Relaxed structures: P4/nmm LaOBr(001) on P63/mmc MoTe2(0001)

3 cells of LaOBr(001) on 5 of MoTe2(0001), with [110] along [1-100]; the film is strained by +4.8% and +0.9% in the plane and −3.5% along its normal. The learned potential PET-MAD placed the film on the substrate, for up to three pairs of terminations. DFT then relaxed up to 6 Å on each side of the interface, with the rest of the substrate held and the rest of the film rigid, and the same atoms of each slab alone.

The interface (18 Br, 18 La, 20 Mo, 18 O and 40 Te atoms), relaxed in r2SCAN+rVV10:
114
Lattice="0 6.1415 0 -8.8645 -3.0708 0 0 0 61.44" pbc="T T F"
Te -7.097 -2.047 6.731
Te -5.324 1.024 6.731
Te -1.778 1.024 6.731
Te -3.551 4.094 6.731
Te -0.005 4.094 6.731
Mo -5.326 -1.023 8.52
Mo -7.099 2.048 8.52
Mo -3.553 2.048 8.52
Mo -0.007 2.048 8.52
Mo -1.78 5.119 8.52
Te -7.098 -2.047 10.314
Te -5.325 1.024 10.314
Te -1.779 1.024 10.314
Te -3.552 4.094 10.314
Te -0.006 4.094 10.314
Te -5.319 -1.024 13.792
Te -7.092 2.047 13.792
Te -3.546 2.047 13.792
Te 0 2.047 13.792
Te -1.773 5.118 13.792
Mo -7.092 -2.047 15.587
Mo -5.319 1.024 15.587
Mo -1.773 1.024 15.587
Mo -3.546 4.094 15.587
Mo 0 4.094 15.587
Te -5.319 -1.024 17.383
Te -7.092 2.047 17.383
Te -3.546 2.047 17.383
Te 0 2.047 17.383
Te -1.773 5.118 17.383
Te -7.092 -2.047 20.912
Te -5.319 1.024 20.912
Te -1.773 1.024 20.912
Te -3.546 4.094 20.912
Te 0 4.094 20.912
Mo -5.319 -1.024 22.707
Mo -7.092 2.047 22.707
Mo -3.546 2.047 22.707
Mo 0 2.047 22.707
Mo -1.773 5.118 22.707
Te -7.092 -2.047 24.502
Te -5.319 1.024 24.502
Te -1.773 1.024 24.502
Te -3.546 4.094 24.502
Te 0 4.094 24.502
Te -8.855 -1.005 27.986
Te -5.315 -1.01 27.993
Te -7.082 2.061 27.992
Te -3.544 2.065 27.987
Te -1.767 5.138 27.987
Mo -7.089 -2.035 29.787
Mo -8.858 1.044 29.78
Mo -5.311 1.036 29.788
Mo -1.768 1.05 29.775
Mo -3.539 4.112 29.782
Te -8.863 -0.999 31.573
Te -5.314 -1.02 31.578
Te -7.084 2.053 31.578
Te -3.537 2.067 31.576
Te -1.766 5.152 31.567
Br -7.829 -2.488 35.083
Br -4.88 0.603 35.082
Br -1.923 3.604 35.08
La -7.832 0.574 36.614
La -1.923 0.58 36.615
La -4.878 3.642 36.614
O -6.354 -0.96 37.742
O -3.4 -0.961 37.737
O -6.355 2.111 37.746
O -3.4 2.11 37.749
O -0.445 2.11 37.747
O -0.446 5.18 37.739
La -7.832 -2.496 38.884
La -4.877 0.574 38.884
La -1.923 3.647 38.883
Br -7.832 0.574 40.332
Br -1.923 0.574 40.332
Br -4.877 3.645 40.332
Br -7.833 -2.496 42.273
Br -4.878 0.575 42.273
Br -1.923 3.646 42.273
La -7.833 0.576 43.735
La -1.923 0.576 43.735
La -4.878 3.647 43.735
O -6.356 -0.961 44.874
O -3.402 -0.959 44.872
O -6.357 2.112 44.872
O -3.401 2.11 44.874
O -0.448 2.112 44.872
O -0.447 5.181 44.874
La -7.833 -2.493 46.012
La -4.878 0.578 46.012
La -1.923 3.648 46.012
Br -7.832 0.574 47.475
Br -1.923 0.574 47.475
Br -4.877 3.645 47.475
Br -7.833 -2.496 49.415
Br -4.878 0.575 49.415
Br -1.923 3.646 49.415
La -7.833 0.58 50.873
La -1.923 0.58 50.873
La -4.878 3.651 50.873
O -6.35 -0.96 52.016
O -3.398 -0.958 52.014
O -6.353 2.113 52.014
O -3.395 2.111 52.016
O -0.443 2.113 52.014
O -0.44 5.181 52.016
La -7.83 -2.495 53.151
La -4.875 0.576 53.151
La -1.921 3.647 53.151
Br -7.831 0.573 54.704
Br -1.921 0.573 54.704
Br -4.876 3.643 54.704

The strained slab of P4/nmm LaOBr(001) alone (18 Br, 18 La and 18 O atoms), relaxed in r2SCAN+rVV10:
54
Lattice="0 6.1415 0 -8.8645 -3.0708 0 0 0 33.6" pbc="T T F"
Br -7.832 -2.499 6.97
Br -4.879 0.569 6.969
Br -1.926 3.637 6.968
La -7.831 0.583 8.523
La -1.925 0.587 8.523
La -4.877 3.653 8.525
O -6.354 -0.955 9.661
O -3.399 -0.959 9.658
O -6.353 2.112 9.659
O -3.4 2.113 9.66
O -0.445 2.112 9.658
O -0.445 5.184 9.658
La -7.834 -2.489 10.8
La -4.88 0.578 10.801
La -1.922 3.653 10.8
Br -7.834 0.575 12.259
Br -1.925 0.575 12.259
Br -4.88 3.645 12.259
Br -7.835 -2.495 14.2
Br -4.88 0.576 14.2
Br -1.925 3.646 14.2
La -7.835 0.577 15.662
La -1.925 0.577 15.662
La -4.88 3.647 15.662
O -6.359 -0.96 16.802
O -3.405 -0.959 16.799
O -6.36 2.112 16.799
O -3.404 2.111 16.802
O -0.45 2.112 16.799
O -0.449 5.181 16.802
La -7.835 -2.493 17.939
La -4.88 0.578 17.939
La -1.925 3.649 17.939
Br -7.834 0.575 19.402
Br -1.925 0.575 19.402
Br -4.88 3.645 19.402
Br -7.835 -2.495 21.342
Br -4.88 0.576 21.342
Br -1.925 3.646 21.342
La -7.835 0.581 22.8
La -1.926 0.581 22.8
La -4.881 3.651 22.8
O -6.352 -0.96 23.943
O -3.4 -0.957 23.941
O -6.355 2.114 23.941
O -3.397 2.111 23.943
O -0.445 2.114 23.941
O -0.443 5.182 23.943
La -7.832 -2.494 25.078
La -4.878 0.577 25.078
La -1.923 3.647 25.078
Br -7.833 0.573 26.631
Br -1.923 0.573 26.631
Br -4.878 3.644 26.631
